Relaxed structures from a DFT study of Si on N's site in GaN (P63mc)

They can include metastable forms, forms that only their symmetry keeps from distorting, and reference structures, such as a clean host or a free molecule. Many lattices were held, and may come from another functional. Learned potentials proposed many of the starting structures, and made any amorphous part.

A supercell with the defect (36 Ga, 35 N and 1 Si atoms, net moment 1 μB), relaxed in r2SCAN:
72
Lattice="-7.9599 2.7574 5.1846 7.9599 -2.7574 5.1846 4.7759 8.2721 5.1846" pbc="T T T"
N 0.009 1.828 1.971
Ga -1.591 0.914 2.587
Ga 1.595 0.891 2.593
N 6.392 -1.801 4.538
N -1.647 1.032 4.54
N 1.644 0.958 4.55
N 0.034 3.642 4.546
N -3.202 3.703 4.547
N 3.16 3.685 4.533
N 4.788 0.933 4.556
Ga 4.772 4.571 5.096
Ga 3.151 7.373 5.094
Ga 4.822 -0.903 5.196
Ga 0.014 1.818 5.183
Ga 6.387 1.832 5.198
Ga -3.228 1.894 5.202
Ga 3.217 1.881 5.197
Ga -1.557 4.518 5.189
Ga 1.589 4.597 5.199
N 4.775 4.525 7.017
N 3.121 7.394 7.016
N 6.396 7.366 7.045
N 4.781 -0.91 7.139
N 0.008 1.839 7.133
N 3.19 1.845 7.142
N 6.376 1.822 7.143
N -3.197 1.853 7.148
N -4.781 4.585 7.146
N -1.58 4.57 7.141
N -0.007 7.353 7.134
N 1.601 4.602 7.153
N 7.935 4.6 7.15
Ga 4.739 6.417 7.474
Ga 4.777 0.924 7.783
Ga 7.967 0.91 7.784
Ga -1.595 0.965 7.793
Ga 1.599 0.96 7.807
Ga -3.184 3.687 7.791
Ga 0.016 3.674 7.788
Ga 3.203 3.687 7.776
Ga 6.347 3.667 7.774
Ga 9.511 3.667 7.792
Ga -4.807 6.416 7.787
Ga -1.563 6.403 7.791
Ga 7.942 6.443 7.774
Ga 1.603 6.451 7.766
Ga 0.039 9.173 7.807
N 1.579 0.932 9.735
N 3.166 3.629 9.733
N 6.428 3.562 9.725
N 0.017 3.681 9.738
N 9.527 3.663 9.723
N -1.583 6.412 9.722
Si 4.772 6.427 9.688
N 8.021 6.436 9.734
N 1.543 6.458 9.729
N -3.196 9.19 9.692
N 0.009 9.182 9.74
Ga -1.593 10.115 10.295
Ga 3.161 1.816 10.386
Ga 0.013 1.85 10.392
Ga 1.61 4.612 10.366
Ga 7.949 4.587 10.371
Ga -0.043 7.357 10.388
Ga 4.83 4.348 10.463
Ga 2.995 7.535 10.467
Ga 6.587 7.476 10.526
N 1.588 4.598 12.314
N 4.778 4.529 12.399
N 3.129 7.389 12.399
N 6.419 7.381 12.432
Ga 4.77 6.428 12.905

A supercell with the defect (36 Ga, 35 N and 1 Si atoms, net moment 1 μB), relaxed in HSE06:
72
Lattice="-7.9599 2.7574 5.1846 7.9599 -2.7574 5.1846 4.7759 8.2721 5.1846" pbc="T T T"
N 0.007 1.828 1.969
Ga -1.591 0.91 2.59
Ga 1.595 0.893 2.583
N 6.39 -1.801 4.543
N -1.648 1.025 4.545
N 1.638 0.959 4.545
N 0.031 3.643 4.548
N -3.203 3.7 4.547
N 3.159 3.685 4.537
N 4.785 0.933 4.555
Ga 4.772 4.571 5.098
Ga 3.152 7.372 5.098
Ga 4.824 -0.903 5.195
Ga 0.007 1.82 5.183
Ga 6.386 1.831 5.199
Ga -3.227 1.892 5.197
Ga 3.218 1.885 5.196
Ga -1.559 4.52 5.188
Ga 1.587 4.597 5.201
N 4.776 4.532 7.02
N 3.131 7.39 7.022
N 6.414 7.377 7.024
N 4.779 -0.912 7.139
N 0.005 1.839 7.134
N 3.189 1.844 7.14
N 6.374 1.822 7.145
N -3.195 1.854 7.147
N -4.781 4.587 7.143
N -1.58 4.57 7.142
N -0.005 7.349 7.137
N 1.6 4.601 7.156
N 7.934 4.6 7.15
Ga 4.773 6.431 7.463
Ga 4.776 0.922 7.782
Ga 7.966 0.91 7.783
Ga -1.597 0.966 7.799
Ga 1.596 0.959 7.799
Ga -3.185 3.687 7.787
Ga 0.016 3.674 7.789
Ga 3.205 3.689 7.776
Ga 6.345 3.669 7.776
Ga 9.508 3.668 7.799
Ga -4.808 6.414 7.791
Ga -1.562 6.4 7.797
Ga 1.609 6.45 7.768
Ga 7.943 6.444 7.765
Ga 0.035 9.17 7.8
N 1.578 0.933 9.725
N 3.165 3.629 9.734
N 6.422 3.564 9.729
N 0.016 3.681 9.74
N 9.525 3.664 9.73
N -1.582 6.411 9.727
Si 4.758 6.418 9.68
N 8.014 6.435 9.731
N 1.548 6.457 9.733
N -3.194 9.191 9.692
N 0.009 9.181 9.73
Ga -1.588 10.118 10.282
Ga 0.013 1.85 10.389
Ga 3.16 1.816 10.38
Ga 1.611 4.613 10.369
Ga 7.944 4.583 10.373
Ga -0.041 7.355 10.385
Ga 4.824 4.347 10.479
Ga 2.998 7.532 10.489
Ga 6.612 7.495 10.514
N 1.587 4.599 12.319
N 4.778 4.523 12.413
N 3.122 7.392 12.417
N 6.409 7.375 12.409
Ga 4.76 6.423 12.903

A supercell with the defect (36 Ga, 35 N and 1 Si atoms, net moment 1 μB), relaxed in PBEsol:
72
Lattice="-7.9599 2.7574 5.1846 7.9599 -2.7574 5.1846 4.7759 8.2721 5.1846" pbc="T T T"
N 0.009 1.828 1.971
Ga -1.59 0.912 2.588
Ga 1.594 0.891 2.593
N 6.393 -1.801 4.538
N -1.647 1.031 4.541
N 1.645 0.96 4.549
N 0.034 3.641 4.547
N -3.202 3.703 4.547
N 3.16 3.686 4.534
N 4.788 0.933 4.555
Ga 4.771 4.571 5.095
Ga 3.15 7.372 5.093
Ga 4.823 -0.903 5.197
Ga 0.014 1.816 5.184
Ga 6.386 1.832 5.199
Ga -3.228 1.894 5.201
Ga 3.218 1.883 5.199
Ga -1.557 4.518 5.189
Ga 1.588 4.596 5.2
N 4.776 4.526 7.016
N 3.122 7.394 7.015
N 6.399 7.368 7.041
N 4.782 -0.911 7.14
N 0.008 1.839 7.133
N 3.191 1.847 7.142
N 6.376 1.823 7.144
N -3.197 1.853 7.148
N -4.781 4.584 7.145
N -1.58 4.57 7.14
N -0.006 7.352 7.135
N 1.6 4.602 7.154
N 7.935 4.6 7.15
Ga 4.744 6.419 7.471
Ga 4.778 0.924 7.783
Ga 7.967 0.91 7.784
Ga -1.595 0.966 7.794
Ga 1.6 0.961 7.806
Ga -3.184 3.687 7.79
Ga 0.016 3.673 7.789
Ga 3.204 3.689 7.777
Ga 6.346 3.668 7.775
Ga 9.51 3.666 7.794
Ga -4.807 6.415 7.787
Ga -1.562 6.402 7.792
Ga 7.941 6.443 7.774
Ga 1.604 6.45 7.766
Ga 0.04 9.173 7.806
N 1.578 0.933 9.733
N 3.164 3.629 9.732
N 6.426 3.563 9.725
N 0.017 3.681 9.739
N 9.525 3.663 9.724
N -1.583 6.411 9.723
Si 4.773 6.43 9.689
N 8.022 6.435 9.732
N 1.542 6.456 9.728
N -3.196 9.191 9.689
N 0.01 9.181 9.739
Ga -1.593 10.116 10.291
Ga 3.161 1.815 10.385
Ga 0.013 1.85 10.392
Ga 1.61 4.612 10.367
Ga 7.946 4.587 10.372
Ga -0.044 7.357 10.389
Ga 4.827 4.346 10.465
Ga 2.989 7.535 10.471
Ga 6.592 7.48 10.525
N 1.587 4.598 12.315
N 4.778 4.528 12.401
N 3.127 7.389 12.401
N 6.421 7.382 12.431
Ga 4.77 6.428 12.899

A supercell with the defect (36 Ga, 35 N and 1 Si atoms, net moment 1 μB), relaxed in RPBE:
72
Lattice="-7.9599 2.7574 5.1846 7.9599 -2.7574 5.1846 4.7759 8.2721 5.1846" pbc="T T T"
N 0.009 1.828 1.972
Ga -1.589 0.911 2.589
Ga 1.593 0.888 2.594
N 6.394 -1.8 4.538
N -1.647 1.034 4.54
N 1.644 0.957 4.548
N 0.036 3.64 4.547
N -3.203 3.705 4.547
N 3.158 3.686 4.533
N 4.788 0.934 4.556
Ga 4.772 4.573 5.091
Ga 3.151 7.372 5.089
Ga 4.822 -0.903 5.197
Ga 0.015 1.813 5.183
Ga 6.387 1.831 5.2
Ga -3.23 1.896 5.203
Ga 3.218 1.883 5.199
Ga -1.556 4.515 5.189
Ga 1.588 4.597 5.202
N 4.776 4.526 7.014
N 3.121 7.395 7.014
N 6.397 7.366 7.042
N 4.782 -0.911 7.14
N 0.007 1.838 7.132
N 3.19 1.847 7.143
N 6.376 1.823 7.145
N -3.199 1.852 7.149
N -4.783 4.584 7.147
N -1.58 4.569 7.14
N -0.006 7.351 7.134
N 1.601 4.602 7.155
N 7.934 4.6 7.151
Ga 4.741 6.418 7.473
Ga 4.777 0.923 7.783
Ga 7.967 0.91 7.785
Ga -1.595 0.967 7.793
Ga 1.6 0.962 7.807
Ga -3.185 3.687 7.792
Ga 0.016 3.673 7.79
Ga 3.205 3.691 7.778
Ga 6.345 3.67 7.776
Ga 9.509 3.665 7.793
Ga -4.809 6.415 7.786
Ga -1.56 6.401 7.791
Ga 7.938 6.443 7.775
Ga 1.606 6.451 7.767
Ga 0.041 9.171 7.807
N 1.578 0.934 9.735
N 3.166 3.632 9.732
N 6.428 3.562 9.724
N 0.019 3.682 9.739
N 9.524 3.663 9.725
N -1.582 6.41 9.722
Si 4.774 6.43 9.688
N 8.021 6.434 9.732
N 1.544 6.458 9.728
N -3.197 9.19 9.685
N 0.01 9.181 9.74
Ga -1.595 10.115 10.289
Ga 3.16 1.817 10.387
Ga 0.013 1.852 10.394
Ga 1.613 4.615 10.366
Ga 7.945 4.588 10.371
Ga -0.044 7.356 10.39
Ga 4.83 4.349 10.464
Ga 2.994 7.535 10.468
Ga 6.588 7.476 10.526
N 1.587 4.599 12.313
N 4.778 4.528 12.401
N 3.128 7.388 12.401
N 6.42 7.381 12.434
Ga 4.769 6.427 12.892
